Relaxed structures from a DFT study of an adatom of Li on free-standing monolayer InSe

They can include metastable forms and reference structures, such as a clean host or a free molecule. Learned potentials proposed many of the starting structures, and made any amorphous part.

A slab (In72LiSe72, charge +1), relaxed in HSE06:
145
Lattice="24.2335 0 0 -12.1167 20.9868 0 0 0 21" pbc="T T F"
Se 0 2.407 7.139
Se -10.032 19.784 7.134
Se 10.033 19.784 7.14
Se 4.053 2.341 7.235
Se 20.181 2.34 7.237
Se 12.116 16.307 7.234
Se 8.085 2.333 7.265
Se 12.117 2.331 7.272
Se 16.149 2.332 7.267
Se -2.025 5.845 7.256
Se 2.026 5.846 7.256
Se 6.062 5.837 7.267
Se 10.099 5.831 7.273
Se 14.135 5.831 7.273
Se 18.171 5.835 7.266
Se -4.039 9.331 7.271
Se 0.001 9.335 7.266
Se 4.04 9.331 7.273
Se 8.077 9.328 7.274
Se 12.116 9.326 7.273
Se 16.157 9.328 7.272
Se -6.055 12.822 7.269
Se -2.018 12.825 7.271
Se 2.019 12.826 7.273
Se 6.056 12.822 7.273
Se 10.094 12.819 7.266
Se 14.139 12.819 7.264
Se -8.067 16.31 7.251
Se -4.032 16.319 7.262
Se 0.001 16.322 7.271
Se 4.033 16.319 7.266
Se 8.067 16.31 7.256
Se -6.041 19.819 7.251
Se -2.015 19.82 7.269
Se 2.016 19.82 7.271
Se 6.042 19.818 7.256
In 0.002 -0.001 8.166
In 4.048 0.002 8.458
In 8.089 0.003 8.518
In 12.117 0.001 8.528
In 16.145 0.003 8.522
In 20.186 0.002 8.463
In -2.025 3.504 8.463
In 2.026 3.504 8.462
In 6.072 3.506 8.509
In 10.103 3.502 8.526
In 14.131 3.502 8.526
In 18.161 3.506 8.51
In 0 7.007 8.509
In 4.047 7.004 8.522
In 8.084 6.999 8.527
In 12.117 6.996 8.529
In 16.15 6.999 8.526
In 20.186 7.004 8.521
In -6.059 10.493 8.527
In -2.02 10.497 8.525
In 2.02 10.497 8.527
In 6.06 10.493 8.531
In 10.098 10.487 8.527
In 14.136 10.487 8.525
In -4.036 13.989 8.523
In 0 13.991 8.527
In 4.036 13.989 8.527
In 8.075 13.98 8.522
In 12.117 13.975 8.508
In 16.159 13.98 8.518
In -10.095 17.481 8.458
In -6.049 17.484 8.503
In -2.016 17.488 8.523
In 2.017 17.488 8.525
In 6.049 17.484 8.509
In 10.095 17.48 8.462
In -0.001 0.001 10.929
In 4.071 0.037 11.264
In 8.084 0.004 11.318
In 12.117 0.001 11.328
In 16.15 0.004 11.322
In 20.162 0.037 11.269
In 2.068 3.507 11.268
In 6.087 3.514 11.31
In 10.104 3.502 11.326
In 14.129 3.502 11.327
In 18.147 3.514 11.312
In 22.165 3.507 11.269
In 0 6.998 11.306
In 4.046 6.999 11.323
In 8.085 7 11.328
In 12.117 6.996 11.329
In 16.149 7 11.326
In 20.188 6.999 11.322
In -6.059 10.493 11.328
In -2.019 10.494 11.325
In 2.019 10.494 11.327
In 6.06 10.493 11.331
In 10.097 10.486 11.328
In 14.137 10.486 11.326
In -4.038 13.992 11.322
In 0 13.991 11.327
In 4.038 13.992 11.327
In 8.079 13.984 11.322
In 12.117 13.958 11.31
In 16.155 13.984 11.318
In 10.113 17.442 11.267
In 14.12 17.442 11.264
In -6.056 17.488 11.3
In -2.019 17.488 11.323
In 2.019 17.488 11.325
In 6.056 17.488 11.306
Se 0 2.228 12.429
Se -10.187 19.873 12.425
Se 10.188 19.872 12.429
Se 4.045 2.334 12.555
Se 8.078 2.332 12.578
Se 12.117 2.331 12.585
Se 16.155 2.333 12.579
Se 20.189 2.335 12.558
Se -2.012 5.803 12.557
Se 2.012 5.803 12.557
Se 6.059 5.829 12.58
Se 10.097 5.829 12.585
Se 14.136 5.83 12.584
Se 18.174 5.83 12.579
Se -4.036 9.323 12.581
Se 0 9.315 12.577
Se 4.036 9.322 12.583
Se 8.078 9.328 12.587
Se 12.117 9.328 12.585
Se 16.156 9.328 12.584
Se -6.062 12.831 12.579
Se -2.021 12.825 12.58
Se 2.02 12.825 12.582
Se 6.062 12.831 12.583
Se 10.099 12.825 12.579
Se 14.136 12.825 12.577
Se -8.097 16.343 12.551
Se -4.05 16.33 12.572
Se -0.001 16.325 12.58
Se 4.049 16.33 12.577
Se 8.098 16.343 12.557
Se 12.117 16.317 12.555
Se -6.085 19.827 12.552
Se -2.026 19.821 12.579
Se 2.025 19.821 12.581
Se 6.085 19.828 12.557
Li 0.001 -0.001 13.866

A slab (In72LiSe72, net moment 1 μB), relaxed in HSE06:
145
Lattice="24.2335 0 0 -12.1167 20.9868 0 0 0 21" pbc="T T F"
Se -0.002 2.411 7.155
Se -10.032 19.783 7.157
Se 10.028 19.782 7.154
Se 4.054 2.342 7.255
Se 8.085 2.334 7.287
Se 12.116 2.332 7.294
Se 16.146 2.334 7.287
Se 20.178 2.342 7.256
Se 6.062 5.838 7.286
Se 10.097 5.832 7.293
Se 14.133 5.832 7.293
Se 18.169 5.837 7.287
Se -2.028 5.851 7.275
Se 2.024 5.85 7.275
Se -4.042 9.334 7.292
Se -0.002 9.338 7.285
Se 4.038 9.334 7.292
Se 8.075 9.329 7.293
Se 12.115 9.326 7.293
Se 16.155 9.329 7.293
Se -6.056 12.823 7.292
Se -2.02 12.827 7.292
Se 2.016 12.827 7.292
Se 6.053 12.823 7.292
Se 10.091 12.818 7.286
Se 14.138 12.818 7.286
Se -8.065 16.309 7.273
Se -4.031 16.319 7.285
Se -0.001 16.322 7.292
Se 4.029 16.319 7.285
Se 8.062 16.309 7.275
Se 12.116 16.305 7.255
Se -6.04 19.817 7.273
Se -2.016 19.82 7.292
Se 2.013 19.82 7.292
Se 6.036 19.818 7.275
In -0.003 0.001 8.175
In 4.048 0.003 8.481
In 8.087 0.004 8.541
In 12.115 0.002 8.55
In 16.142 0.004 8.541
In 20.184 0.002 8.48
In -2.027 3.506 8.48
In 2.025 3.506 8.48
In 6.071 3.508 8.53
In 10.101 3.502 8.546
In 14.129 3.502 8.547
In 18.16 3.507 8.53
In -0.002 7.009 8.527
In 4.046 7.006 8.541
In 8.082 7 8.546
In 12.115 6.997 8.549
In 16.148 6.999 8.547
In 20.184 7.006 8.541
In -6.061 10.494 8.549
In -2.021 10.498 8.545
In 2.018 10.498 8.546
In 6.057 10.494 8.549
In 10.096 10.488 8.546
In 14.134 10.488 8.546
In -4.037 13.99 8.545
In -0.002 13.992 8.547
In 4.034 13.99 8.545
In 8.073 13.98 8.541
In 12.115 13.975 8.529
In 16.157 13.981 8.54
In -6.049 17.484 8.527
In -2.018 17.488 8.545
In 2.015 17.488 8.546
In 6.046 17.484 8.527
In 10.093 17.481 8.479
In 14.138 17.48 8.481
In -0.004 0.002 10.941
In 4.07 0.037 11.29
In 8.082 0.004 11.343
In 16.147 0.005 11.344
In 20.162 0.038 11.289
In 2.067 3.507 11.289
In 6.086 3.516 11.333
In 10.103 3.502 11.349
In 14.128 3.502 11.349
In 18.145 3.515 11.334
In 22.165 3.507 11.289
In -0.002 6.999 11.327
In 4.044 7.001 11.344
In 8.082 7.001 11.349
In 16.148 7.001 11.349
In 20.186 7.001 11.344
In -2.02 10.495 11.347
In 2.017 10.495 11.347
In 10.095 10.487 11.348
In 14.135 10.486 11.348
In -4.039 13.992 11.347
In -0.002 13.992 11.349
In 4.036 13.993 11.347
In 8.076 13.985 11.343
In 12.115 13.959 11.333
In 16.154 13.986 11.343
In 10.113 17.443 11.289
In 14.119 17.443 11.29
In -6.057 17.488 11.326
In -2.021 17.489 11.347
In 2.018 17.489 11.347
In 6.054 17.489 11.327
In 12.115 0.001 11.352
In 12.115 6.997 11.351
In -6.061 10.494 11.352
In 6.057 10.494 11.352
Se -10.191 19.875 12.446
Se 10.186 19.873 12.45
Se -0.001 2.229 12.45
Se 4.046 2.337 12.578
Se 8.078 2.333 12.6
Se 12.116 2.332 12.607
Se 16.153 2.333 12.601
Se 20.187 2.336 12.578
Se -2.014 5.806 12.577
Se 2.011 5.805 12.576
Se 6.058 5.832 12.601
Se 10.096 5.831 12.605
Se 14.134 5.831 12.606
Se 18.172 5.832 12.601
Se -4.037 9.325 12.603
Se -0.002 9.317 12.598
Se 4.034 9.325 12.603
Se 8.075 9.329 12.607
Se 12.115 9.329 12.605
Se 16.155 9.329 12.607
Se -6.062 12.831 12.603
Se -2.022 12.826 12.603
Se 2.018 12.826 12.603
Se 6.058 12.831 12.603
Se 10.095 12.825 12.601
Se 14.135 12.824 12.6
Se -8.096 16.343 12.578
Se -4.05 16.329 12.597
Se -0.002 16.325 12.603
Se 4.047 16.33 12.598
Se 8.095 16.343 12.576
Se 12.116 16.315 12.578
Se -6.085 19.827 12.578
Se -2.027 19.821 12.603
Se 2.022 19.821 12.604
Se 6.082 19.829 12.577
Li -0.003 0.002 13.846

A slab (In72LiSe72, charge -1), relaxed in r2SCAN+rVV10:
145
Lattice="24.0428 0 0 -12.0214 20.8217 0 0 0 21" pbc="T T F"
Se 7.901 16.142 7.018
Se 12.134 16.14 7.074
Se -2.003 5.802 7.209
Se 10 5.767 7.244
Se 14.02 5.769 7.242
Se 18.049 5.758 7.239
Se -3.995 9.25 7.241
Se 4.003 9.242 7.246
Se 8 9.236 7.221
Se 12.02 9.234 7.205
Se 16.053 9.226 7.212
Se 0.007 9.257 7.247
Se -5.985 12.718 7.232
Se -1.992 12.735 7.246
Se 2.002 12.731 7.234
Se 5.997 12.703 7.214
Se 10.019 12.717 7.19
Se 14.071 12.68 7.191
Se 3.994 16.214 7.242
Se -0.001 2.259 7.315
Se 3.975 2.291 7.296
Se 7.986 2.305 7.277
Se 12.005 2.311 7.266
Se 16.018 2.307 7.26
Se 1.995 5.768 7.262
Se 5.989 5.761 7.269
Se -8.002 16.195 7.262
Se -4.003 16.205 7.263
Se 0.003 16.212 7.263
Se 10.002 19.569 7.347
Se -6.053 19.669 7.3
Se -2.024 19.672 7.277
Se 2.006 19.678 7.273
Se 20.038 2.196 7.394
Se -10.101 19.66 7.361
Se 6.071 19.713 7.383
In 8.011 13.931 8.435
In 12.054 13.89 8.423
In 9.997 17.078 8.429
In 18.031 3.448 8.529
In -1.994 3.487 8.487
In 9.994 3.463 8.536
In 14.018 3.463 8.533
In -3.997 6.932 8.512
In -0.006 6.937 8.519
In 3.989 6.936 8.534
In 7.999 6.936 8.517
In 12.009 6.936 8.502
In 16.039 6.923 8.498
In -6.007 10.405 8.501
In -1.996 10.418 8.514
In 2.012 10.421 8.514
In 6.011 10.413 8.508
In 10.014 10.414 8.469
In 14.036 10.385 8.475
In -8.006 13.869 8.498
In -4 13.886 8.523
In 0.012 13.891 8.522
In 4.019 13.891 8.496
In -6.019 17.343 8.55
In 6.06 17.316 8.489
In 13.986 17.308 8.547
In -2.003 17.354 8.544
In 2.014 17.36 8.542
In -0.009 20.819 8.544
In 16.031 0.005 8.566
In 5.974 3.45 8.557
In 1.972 3.458 8.571
In -8.084 20.798 8.585
In -4.041 20.814 8.557
In 8.128 20.705 8.764
In 11.926 20.787 8.753
In -1.956 3.536 11.244
In 12.061 13.854 11.209
In 8.088 14.035 11.226
In 10.323 17.49 11.187
In 11.999 0 11.328
In 16.011 0.026 11.342
In 5.965 3.453 11.342
In 9.986 3.469 11.32
In 14.001 3.477 11.318
In 17.94 3.57 11.301
In 7.997 6.947 11.302
In 11.999 6.947 11.285
In -3.999 6.953 11.3
In 0.007 6.968 11.309
In 4.007 6.972 11.318
In 16.012 6.966 11.282
In -6.004 10.408 11.285
In -1.989 10.432 11.297
In 2.028 10.443 11.299
In 10.009 10.422 11.251
In 14.031 10.391 11.256
In 6.042 10.468 11.291
In -7.996 13.847 11.283
In -3.992 13.888 11.308
In 0.029 13.899 11.307
In 4.048 13.912 11.28
In -6.004 17.345 11.332
In 14.044 17.263 11.349
In -1.986 17.355 11.327
In 2.046 17.371 11.326
In 6.112 17.378 11.282
In -4.057 20.813 11.342
In 1.977 3.501 11.357
In -8.139 20.797 11.367
In 11.604 20.086 11.476
In 8.106 20.803 11.597
Se -0.029 2.246 12.453
Se 19.994 2.489 12.549
Se 12.011 9.264 12.539
Se 10.027 12.742 12.482
Se 14.045 12.676 12.533
Se 6.088 12.802 12.521
Se 8.204 16.347 12.488
Se 3.965 2.309 12.631
Se 7.99 2.314 12.608
Se 11.998 2.323 12.595
Se 16.005 2.349 12.619
Se -1.997 5.825 12.59
Se 2.005 5.837 12.61
Se 6 5.79 12.589
Se 10.004 5.792 12.577
Se 14.01 5.806 12.564
Se 18.01 5.858 12.594
Se -3.994 9.27 12.566
Se 0.019 9.289 12.573
Se 4.038 9.301 12.573
Se 8.023 9.267 12.56
Se 16.029 9.262 12.562
Se -5.986 12.706 12.571
Se -1.979 12.739 12.579
Se 2.043 12.754 12.572
Se 12.089 16.042 12.607
Se -7.96 16.128 12.601
Se -3.983 16.192 12.599
Se 0.032 16.206 12.591
Se 4.077 16.218 12.557
Se -6.064 19.66 12.606
Se -2.028 19.669 12.603
Se 1.981 19.681 12.611
Se 5.944 19.66 12.624
Se -10.074 19.561 12.65
Se 9.811 20.189 13.452
Li 22.085 1.742 13.982

A slab (In72LiSe72, charge -1), relaxed in r2SCAN+rVV10:
145
Lattice="24.0428 0 0 -12.0214 20.8217 0 0 0 21" pbc="T T F"
Se -9.779 19.531 7.361
Se 0.006 2.305 7.637
Se 10.039 19.667 7.642
Se 4.016 2.288 7.669
Se 8.03 2.318 7.651
Se 12.032 2.315 7.676
Se 16.037 2.308 7.709
Se -2 5.781 7.66
Se 2.005 5.79 7.687
Se 6.012 5.779 7.669
Se 10.024 5.788 7.669
Se 14.034 5.782 7.685
Se 18.044 5.783 7.707
Se -3.993 9.235 7.694
Se 0.011 9.242 7.695
Se 16.036 9.249 7.676
Se 4.017 9.253 7.673
Se 8.019 9.255 7.673
Se 12.025 9.253 7.669
Se -5.979 12.699 7.653
Se -1.982 12.711 7.677
Se 2.019 12.72 7.678
Se 6.02 12.724 7.675
Se 10.025 12.731 7.67
Se 14.033 12.714 7.651
Se -7.968 16.149 7.664
Se -3.968 16.176 7.654
Se 0.026 16.189 7.678
Se 4.028 16.199 7.698
Se 8.011 16.197 7.689
Se 12.05 16.201 7.67
Se -5.942 19.653 7.662
Se -1.96 19.657 7.654
Se 2.035 19.669 7.698
Se 6.031 19.675 7.671
Se 20.039 2.315 7.757
In 8.062 0.002 8.93
In 1.979 3.438 8.914
In 6.011 3.452 8.932
In 10.02 3.47 8.941
In 8.012 6.936 8.942
In 12.026 6.942 8.948
In -5.996 10.401 8.949
In 6.015 10.413 8.949
In 10.023 10.419 8.943
In 14.03 10.414 8.941
In -7.989 13.846 8.93
In -3.991 13.871 8.941
In 12.041 13.893 8.933
In -5.975 17.335 8.929
In -1.984 17.349 8.941
In -9.962 17.39 8.9
In 10.037 17.391 8.916
In -11.693 20.641 8.858
In -8.014 20.757 8.9
In 12.043 -0.001 8.95
In -1.952 3.428 8.996
In 14.031 3.467 8.963
In 18.032 3.473 8.995
In -3.968 6.914 8.973
In -0.02 6.913 8.962
In 4.007 6.936 8.95
In 16.038 6.942 8.962
In -1.992 10.401 8.96
In 2.015 10.406 8.953
In 0.016 13.876 8.952
In 4.021 13.881 8.954
In 8.022 13.891 8.952
In 2.021 17.353 8.962
In 6.029 17.392 8.966
In 4.059 20.806 8.976
In 8.1 20.812 9.011
In 22.83 0.703 10.984
In 8.03 0.002 11.706
In 12.008 0.001 11.732
In 1.984 3.444 11.699
In 6.002 3.456 11.714
In 10.005 3.473 11.725
In 14.007 3.474 11.746
In 3.999 6.937 11.732
In 8.006 6.939 11.727
In 12.016 6.948 11.731
In 16.02 6.96 11.745
In -6.014 10.427 11.731
In -1.999 10.416 11.744
In 2.013 10.412 11.736
In 6.011 10.414 11.733
In 10.018 10.423 11.727
In 14.02 10.426 11.725
In -8.005 13.872 11.707
In -4.005 13.885 11.727
In 0.007 13.88 11.736
In 4.012 13.876 11.737
In 8.017 13.896 11.734
In 12.033 13.9 11.716
In 2.003 17.35 11.746
In -6.007 17.354 11.711
In -2.003 17.353 11.728
In 10.032 17.384 11.701
In -10.024 17.457 11.705
In -8.105 20.779 11.704
In 17.982 3.502 11.773
In -2.089 3.617 11.782
In -0.02 6.937 11.755
In -4.003 6.968 11.764
In 6.003 17.372 11.76
In 3.987 20.809 11.768
In 7.834 20.818 11.794
Se -8.019 16.179 12.935
Se -5.996 19.682 12.937
Se 3.997 2.292 12.962
Se 8.01 2.313 12.997
Se 12 2.316 13.011
Se 15.989 2.314 13.039
Se 19.976 2.35 13.039
Se -0.037 2.374 12.991
Se 2.002 5.772 12.992
Se 6.008 5.773 12.997
Se 10.013 5.788 13.003
Se 14.014 5.794 13.015
Se 18.016 5.823 13.036
Se -4.018 9.29 13.022
Se 0.011 9.268 13.014
Se 4.015 9.253 13.012
Se 8.019 9.255 13.001
Se 12.019 9.262 13.003
Se 16.02 9.276 13.01
Se -6.005 12.731 13.008
Se -2 12.733 13.01
Se 2.009 12.723 13.015
Se 6.019 12.724 13.013
Se 10.029 12.736 12.998
Se 14.028 12.734 12.998
Se -4.003 16.195 12.999
Se -0.004 16.191 13.011
Se 4.001 16.18 13.018
Se 8.026 16.207 12.997
Se 12.038 16.218 12.964
Se -2.005 19.662 13.008
Se 1.968 19.661 13.024
Se 9.95 19.673 12.988
Se -2.022 5.903 13.138
Se -9.816 19.552 13.192
Se 5.892 19.62 13.15
Li -11.891 20.747 13.639

A slab (In72LiSe72, charge -1), relaxed in r2SCAN+rVV10:
145
Lattice="24.0428 0 0 -12.0214 20.8217 0 0 0 21" pbc="T T F"
Se 9.828 19.559 7.117
Se 7.984 16.136 7.446
Se 5.941 19.674 7.449
Se 16.012 2.329 7.533
Se 20.052 2.349 7.519
Se 5.989 12.688 7.54
Se 10.02 12.707 7.531
Se 14.035 12.725 7.549
Se 3.943 16.161 7.475
Se 12.057 16.196 7.516
Se 1.959 19.669 7.54
Se 0.005 2.282 7.596
Se 7.988 2.314 7.635
Se 12.003 2.322 7.583
Se 1.999 5.743 7.621
Se -1.988 5.791 7.599
Se 5.995 5.765 7.635
Se 10.006 5.78 7.598
Se 14.02 5.791 7.568
Se 18.036 5.796 7.552
Se -0.002 9.236 7.601
Se 3.997 9.222 7.604
Se 8.009 9.237 7.582
Se -4.005 9.257 7.568
Se 12.022 9.25 7.568
Se 16.031 9.258 7.565
Se -6.009 12.727 7.567
Se -2.015 12.72 7.574
Se 1.982 12.702 7.561
Se -8.003 16.208 7.596
Se -4.025 16.206 7.599
Se -0.032 16.191 7.561
Se -10.044 19.69 7.593
Se -6.048 19.685 7.617
Se -2.038 19.677 7.602
Se 3.974 2.297 7.729
In 9.993 17.425 8.625
In 8.063 20.768 8.627
In 5.983 17.338 8.658
In 11.997 0.004 8.849
In 16.01 0 8.772
In 14.021 3.474 8.836
In 18.045 3.464 8.799
In -3.996 6.938 8.845
In 16.037 6.941 8.835
In -6.005 10.416 8.84
In 5.999 10.391 8.849
In 10.016 10.41 8.835
In 14.028 10.422 8.833
In -8.013 13.896 8.841
In -0.012 13.877 8.837
In 3.992 13.872 8.799
In 8.003 13.871 8.769
In 12.021 13.9 8.795
In 1.986 17.348 8.8
In -10.021 17.406 8.848
In 11.715 20.646 8.839
In -1.96 3.445 8.851
In 5.986 3.459 8.941
In 9.999 3.466 8.878
In 0.027 6.912 8.889
In 3.966 6.902 8.898
In 7.999 6.931 8.879
In 12.017 6.941 8.85
In -2.005 10.405 8.853
In 1.997 10.396 8.861
In -4.015 13.887 8.852
In -6.024 17.391 8.886
In -2.022 17.358 8.86
In -4.062 20.81 8.896
In 1.929 3.391 9.004
In -8.119 20.799 8.999
In 0.997 0.579 11.228
In 20.225 0.009 11.416
In 5.978 17.335 11.429
In 10.118 17.516 11.415
In 12.036 0.006 11.632
In 15.997 0.04 11.556
In -1.924 3.461 11.642
In 14.037 3.479 11.621
In 18.063 3.464 11.579
In -3.99 6.947 11.627
In 12.028 6.947 11.634
In 16.045 6.942 11.619
In -6.001 10.419 11.624
In -2.002 10.417 11.637
In 2.008 10.419 11.645
In 6.022 10.425 11.632
In 10.028 10.422 11.62
In 14.032 10.429 11.617
In 8.032 13.84 11.553
In -8.002 13.897 11.623
In -4.004 13.884 11.635
In 0.003 13.886 11.621
In 4.011 13.888 11.586
In 12.029 13.915 11.575
In -9.989 17.429 11.639
In -1.997 17.356 11.644
In 2.01 17.356 11.586
In 6.022 3.48 11.72
In 10.024 3.472 11.662
In 0.023 6.945 11.682
In 8.016 6.95 11.662
In 4.005 6.961 11.686
In -5.998 17.374 11.678
In -3.995 20.815 11.685
In 1.998 3.556 11.785
In -7.949 20.78 11.781
Se 8.048 16.255 12.689
Se 6.076 19.667 12.689
Se 20.047 2.259 12.801
Se 4.043 16.218 12.834
Se 11.978 16.236 12.798
Se 10.05 19.686 12.842
Se 12.051 2.317 12.914
Se 16.054 2.313 12.876
Se -2.013 5.801 12.916
Se 10.035 5.797 12.927
Se 14.039 5.789 12.9
Se 18.041 5.768 12.883
Se -4.01 9.262 12.909
Se 0 9.288 12.927
Se 4.029 9.304 12.93
Se 8.03 9.282 12.914
Se 12.03 9.269 12.898
Se 16.031 9.259 12.891
Se -6.008 12.723 12.907
Se -1.993 12.734 12.908
Se 14.013 12.745 12.88
Se 2.022 12.753 12.894
Se 6.025 12.764 12.878
Se 10.028 12.751 12.873
Se -8.007 16.182 12.912
Se -3.981 16.182 12.925
Se 0.031 16.202 12.893
Se -1.954 19.663 12.929
Se 2.041 19.662 12.879
Se 4.042 2.337 13.001
Se 8.052 2.314 12.964
Se 6.027 5.821 12.965
Se -5.898 19.628 13.049
Se -0.021 2.398 13.052
Se 2.026 5.907 13.053
Se -9.957 19.607 13.051
Li 8.108 18.565 13.883

A slab (In72LiSe72, charge -1), relaxed in HSE06:
145
Lattice="24.2335 0 0 -12.1167 20.9868 0 0 0 21" pbc="T T F"
Se -9.849 19.679 7.418
Se 0 2.346 7.674
Se 4.042 2.306 7.725
Se 8.085 2.334 7.704
Se 12.118 2.334 7.722
Se 16.155 2.329 7.749
Se -2.025 5.834 7.707
Se 2.016 5.838 7.734
Se 6.053 5.825 7.719
Se 10.095 5.833 7.718
Se 14.136 5.83 7.729
Se 18.178 5.832 7.748
Se -4.034 9.314 7.736
Se 0.005 9.319 7.738
Se 4.042 9.326 7.721
Se 8.077 9.328 7.722
Se 12.113 9.328 7.718
Se 16.155 9.326 7.722
Se -6.035 12.802 7.702
Se -2.006 12.814 7.722
Se 2.028 12.821 7.722
Se 6.061 12.823 7.721
Se 10.099 12.832 7.718
Se 14.139 12.818 7.703
Se -8.035 16.277 7.715
Se -4.008 16.306 7.704
Se 0.016 16.317 7.722
Se 4.049 16.324 7.737
Se 8.069 16.322 7.733
Se 12.141 16.334 7.725
Se -5.997 19.808 7.715
Se -1.988 19.813 7.702
Se 2.034 19.823 7.736
Se 6.056 19.826 7.709
Se 10.084 19.814 7.672
Se 20.189 2.336 7.795
In -11.81 20.808 8.848
In 1.988 3.47 8.944
In -10.041 17.52 8.938
In 10.105 17.531 8.943
In -8.077 20.923 8.938
In 8.117 0 8.961
In 12.128 -0.002 8.974
In -1.979 3.456 9.019
In 6.052 3.481 8.963
In 10.092 3.497 8.968
In 14.134 3.496 8.984
In 18.167 3.503 9.013
In -4.01 6.976 8.992
In -0.027 6.972 8.983
In 4.032 6.991 8.978
In 8.069 6.992 8.97
In 12.113 6.998 8.973
In 16.157 6.998 8.984
In -6.051 10.485 8.973
In -2.015 10.485 8.982
In 2.024 10.488 8.978
In 6.056 10.495 8.976
In 10.096 10.503 8.97
In 14.134 10.498 8.968
In -8.058 13.958 8.961
In -4.029 13.982 8.967
In 0.01 13.986 8.975
In 4.046 13.991 8.977
In 8.079 13.999 8.977
In 12.129 14.005 8.962
In -6.029 17.472 8.963
In -2.006 17.486 8.967
In 2.029 17.49 8.981
In 6.066 17.526 8.982
In 4.072 20.972 8.992
In 8.141 20.977 9.025
In 22.994 0.714 10.982
In 1.995 3.473 11.744
In 10.106 17.523 11.743
In 8.092 -0.001 11.752
In 12.102 0 11.77
In 20.029 0.001 11.827
In 6.045 3.483 11.759
In 10.081 3.499 11.767
In 14.113 3.502 11.781
In 18.121 3.529 11.806
In 22.13 3.636 11.822
In -4.043 7.024 11.797
In -0.022 6.996 11.79
In 4.026 6.992 11.774
In 8.064 6.994 11.769
In 12.106 7.002 11.771
In 16.141 7.013 11.781
In -6.066 10.506 11.77
In -2.019 10.497 11.78
In 2.023 10.495 11.775
In 6.053 10.497 11.774
In 10.092 10.506 11.769
In 14.127 10.507 11.766
In -8.07 13.979 11.752
In -4.038 13.991 11.768
In 0.004 13.989 11.773
In 4.039 13.987 11.775
In 8.075 14.005 11.774
In 12.122 14.01 11.758
In -6.054 17.487 11.759
In -2.019 17.488 11.768
In 2.016 17.487 11.78
In 6.047 17.506 11.789
In -10.095 17.585 11.758
In -8.16 20.936 11.758
In 4.012 20.976 11.796
Se 4.025 2.309 12.983
Se 8.071 2.33 13.018
Se 12.094 2.333 13.028
Se 16.112 2.331 13.05
Se -0.039 2.386 13.008
Se 2.012 5.821 13.012
Se 6.051 5.82 13.019
Se 10.088 5.833 13.022
Se 14.12 5.839 13.031
Se 18.153 5.867 13.049
Se 0.006 9.342 13.032
Se 4.04 9.327 13.031
Se 8.076 9.329 13.021
Se 12.109 9.335 13.022
Se 16.143 9.347 13.027
Se -4.052 9.36 13.038
Se -6.053 12.827 13.027
Se -2.017 12.831 13.027
Se 2.021 12.825 13.031
Se 6.059 12.825 13.031
Se 10.102 12.837 13.019
Se 14.134 12.832 13.018
Se -8.076 16.299 12.968
Se -4.031 16.319 13.019
Se -0.004 16.318 13.027
Se 4.029 16.311 13.032
Se 8.082 16.334 13.012
Se 12.129 16.347 12.983
Se -6.037 19.831 12.968
Se -2.018 19.816 13.027
Se 1.984 19.816 13.038
Se 10.031 19.828 13.008
Se 20.129 2.369 13.053
Se -2.043 5.946 13.143
Se 5.943 19.781 13.145
Se -9.878 19.694 13.232
Li -11.967 20.901 13.582
